Relaxed crystal structures

ZnAl4As4Se (R3m), relaxed in r2SCAN:
{"group": "R3m", "cell": {"a": 4.014, "c": 49.143}, "sites": [["Zn", "3a", 0, 0, 0], ["Al", "3a", 0, 0, 0.1986], ["Al", "3a", 0, 0, 0.3984], ["Al", "3a", 0, 0, 0.5984], ["Al", "3a", 0, 0, 0.7985], ["As", "3a", 0, 0, 0.0488], ["As", "3a", 0, 0, 0.2489], ["As", "3a", 0, 0, 0.4488], ["As", "3a", 0, 0, 0.8488], ["Se", "3a", 0, 0, 0.6476]]}

ZnAlAsS (R3m), relaxed in HSEsol:
{"group": "R3m", "cell": {"a": 3.911, "c": 18.971}, "sites": [["Zn", "3a", 0, 0, 0], ["Al", "3a", 0, 0, 0.4967], ["As", "3a", 0, 0, 0.873], ["S", "3a", 0, 0, 0.3756]]}
